Relaxed structures: P42/mnm RuO2(110) on Pmmn CuTe(001)

4 cells of RuO2(110) on 6 of CuTe(001), with [1-10] along [100]; the film is strained by +1.1% and −3.9% in the plane and +1.7% along its normal. The learned potential PET-MAD placed the film on the substrate, for up to three pairs of terminations. DFT then relaxed up to 6 Å on each side of the interface, with the rest of the substrate held and the rest of the film rigid, and the same atoms of each slab alone.

The interface (24 Cu, 64 O, 32 Ru and 24 Te atoms), relaxed in r2SCAN+rVV10:
144
Lattice="6.3897 0 0 0 11.9533 0 0 0 38.4" pbc="T T F"
Te 1.595 3.971 6.624
Te 4.79 3.971 6.624
Te 1.595 7.956 6.624
Te 4.79 7.956 6.624
Te 1.595 11.94 6.624
Te 4.79 11.94 6.624
Cu 1.599 1.978 8.287
Cu 4.794 1.978 8.287
Cu 1.599 5.963 8.287
Cu 4.794 5.963 8.287
Cu 1.599 9.947 8.287
Cu 4.794 9.947 8.287
Cu 0.006 3.976 8.806
Cu 3.2 3.976 8.806
Cu 0.006 7.96 8.806
Cu 3.2 7.96 8.806
Cu 0.006 11.945 8.806
Cu 3.2 11.945 8.806
Te 3.192 1.985 10.459
Te 6.387 1.985 10.459
Te 3.192 5.969 10.459
Te 6.387 5.969 10.459
Te 3.192 9.953 10.459
Te 6.387 9.953 10.459
Te 1.706 4 13.628
Te 1.709 7.946 13.632
Te 1.707 11.948 13.595
Te 4.896 3.992 13.672
Te 4.897 7.953 13.674
Te 4.9 11.948 13.651
Cu 1.698 1.994 15.275
Cu 4.926 1.991 15.277
Cu 1.717 5.973 15.329
Cu 4.918 5.973 15.305
Cu 1.705 9.95 15.28
Cu 4.921 9.954 15.279
Cu 0.201 3.982 15.836
Cu 3.225 3.98 15.825
Cu 0.2 7.961 15.838
Cu 3.228 7.97 15.837
Cu 0.203 11.948 15.788
Cu 3.221 11.95 15.764
Te 3.395 1.97 17.429
Te 3.411 9.988 17.442
Te 0.042 1.977 17.463
Te 0.023 5.97 17.502
Te 3.413 5.971 17.488
Te 0.05 9.967 17.462
O 1.872 0.014 19.418
O 1.871 2.922 19.722
O 1.854 5.99 19.682
O 1.872 9.057 19.723
Ru 1.897 1.366 20.817
O 3.849 1.479 20.848
O 3.846 10.498 20.848
Ru 1.897 10.614 20.817
O 6.343 1.476 20.896
Ru 1.902 4.461 20.856
O 3.852 4.479 20.855
O 6.341 4.478 20.894
Ru 1.901 7.52 20.857
O 3.852 7.501 20.857
O 6.341 7.502 20.894
O 6.345 10.501 20.894
Ru 5.1 2.985 21.004
Ru 5.101 5.989 20.993
Ru 5.099 8.995 21.005
Ru 5.094 0.01 21.063
O 1.911 2.957 22.135
O 1.909 5.99 22.144
O 1.91 9.024 22.135
O 1.919 0.014 22.242
O 5.085 0.013 22.901
O 5.086 2.997 22.873
O 5.087 5.99 22.861
O 5.086 8.983 22.873
Ru 1.901 0.014 24.142
O 0.63 1.51 24.128
O 3.17 1.511 24.139
Ru 1.899 2.991 24.079
O 0.639 4.488 24.089
O 3.159 4.489 24.099
Ru 5.093 4.497 24.134
Ru 1.899 5.99 24.083
O 0.639 7.492 24.09
O 3.159 7.492 24.099
Ru 5.093 7.482 24.134
Ru 1.899 8.99 24.079
O 0.63 10.471 24.128
O 3.17 10.469 24.14
Ru 5.093 1.511 24.154
Ru 5.093 10.469 24.155
O 5.096 0.013 25.398
O 5.096 3.002 25.398
O 5.096 5.99 25.398
O 5.096 8.978 25.398
O 1.897 0.015 26.058
O 1.897 3.003 26.058
O 1.897 5.991 26.058
O 1.897 8.98 26.058
Ru 1.897 1.508 27.314
O 3.834 1.51 27.334
O 6.351 1.51 27.339
Ru 1.897 4.496 27.314
O 3.834 4.498 27.334
O 6.351 4.498 27.339
Ru 1.897 7.485 27.314
O 3.834 7.486 27.334
O 6.351 7.487 27.339
Ru 1.897 10.473 27.314
O 3.834 10.475 27.334
O 6.351 10.475 27.339
Ru 5.092 0.015 27.36
Ru 5.092 3.004 27.36
Ru 5.092 5.992 27.36
Ru 5.092 8.98 27.36
O 1.901 0.013 28.572
O 1.901 3.002 28.572
O 1.901 5.99 28.572
O 1.901 8.978 28.572
O 5.092 0.013 29.309
O 5.092 3.001 29.309
O 5.092 5.989 29.309
O 5.092 8.978 29.309
Ru 1.896 0.012 30.44
Ru 1.896 3 30.44
Ru 1.896 5.989 30.44
Ru 1.896 8.977 30.44
O 0.651 1.506 30.598
O 3.141 1.508 30.603
Ru 5.09 1.508 30.63
O 0.651 4.494 30.598
O 3.141 4.497 30.603
Ru 5.09 4.496 30.63
O 0.651 7.482 30.598
O 3.141 7.485 30.603
Ru 5.09 7.484 30.63
O 0.651 10.471 30.598
O 3.141 10.473 30.603
Ru 5.09 10.472 30.63
O 5.089 0.014 31.777
O 5.089 3.002 31.777
O 5.089 5.99 31.777
O 5.089 8.979 31.777

The strained slab of P42/mnm RuO2(110) alone (64 O and 32 Ru atoms), relaxed in r2SCAN+rVV10:
96
Lattice="6.3897 0 0 0 11.9533 0 0 0 25.6" pbc="T T F"
O 1.96 0.014 6.612
O 1.96 2.933 6.907
O 1.96 5.991 6.931
O 1.96 9.049 6.906
Ru 1.961 1.374 7.966
Ru 1.961 4.454 8.014
Ru 1.961 7.528 8.014
Ru 1.961 10.607 7.966
O 0.012 1.482 8.057
O 3.909 1.482 8.056
O 3.923 4.481 8.064
O 6.388 4.481 8.065
O 3.923 7.5 8.064
O 6.388 7.5 8.065
O 0.012 10.499 8.057
O 3.909 10.499 8.056
Ru 5.156 2.985 8.219
Ru 5.155 5.991 8.222
Ru 5.155 8.996 8.218
Ru 5.155 0.014 8.265
O 1.961 2.984 9.329
O 1.961 5.991 9.324
O 1.961 8.996 9.329
O 1.961 0.014 9.4
O 5.155 0.014 10.098
O 5.155 2.997 10.076
O 5.155 5.991 10.075
O 5.155 8.984 10.076
Ru 1.96 0.014 11.317
O 0.691 1.51 11.32
O 3.229 1.51 11.322
Ru 1.96 2.994 11.267
O 0.7 4.492 11.29
O 3.221 4.492 11.292
Ru 5.155 4.496 11.341
Ru 1.96 5.991 11.27
O 0.7 7.49 11.29
O 3.221 7.49 11.292
Ru 5.155 7.485 11.341
Ru 1.96 8.988 11.267
O 0.691 10.472 11.32
O 3.229 10.472 11.322
Ru 5.155 1.511 11.354
Ru 5.155 10.47 11.354
O 5.156 0.014 12.592
O 5.156 3.002 12.592
O 5.156 5.99 12.592
O 5.156 8.979 12.592
O 1.957 0.015 13.253
O 1.957 3.004 13.253
O 1.957 5.992 13.253
O 1.957 8.98 13.253
O 0.021 1.511 14.533
Ru 1.957 1.509 14.509
O 3.894 1.51 14.529
O 0.021 4.499 14.533
Ru 1.957 4.497 14.509
O 3.894 4.499 14.529
O 0.021 7.487 14.533
Ru 1.957 7.485 14.509
O 3.894 7.487 14.529
O 0.021 10.476 14.533
Ru 1.957 10.474 14.509
O 3.894 10.475 14.529
Ru 5.152 0.016 14.554
Ru 5.152 3.004 14.554
Ru 5.152 5.993 14.554
Ru 5.152 8.981 14.554
O 1.961 0.014 15.767
O 1.961 3.002 15.767
O 1.961 5.99 15.767
O 1.961 8.979 15.767
O 5.152 0.013 16.503
O 5.152 3.002 16.503
O 5.152 5.99 16.503
O 5.152 8.978 16.503
Ru 1.956 0.013 17.634
Ru 1.956 3.001 17.634
Ru 1.956 5.989 17.634
Ru 1.956 8.977 17.634
O 0.711 1.506 17.793
O 3.201 1.509 17.797
Ru 5.15 1.508 17.824
O 0.711 4.495 17.793
O 3.201 4.497 17.797
Ru 5.15 4.496 17.824
O 0.711 7.483 17.793
O 3.201 7.486 17.797
Ru 5.15 7.485 17.824
O 0.711 10.471 17.793
O 3.201 10.474 17.797
Ru 5.15 10.473 17.824
O 5.149 0.014 18.972
O 5.149 3.002 18.972
O 5.149 5.991 18.972
O 5.149 8.979 18.972
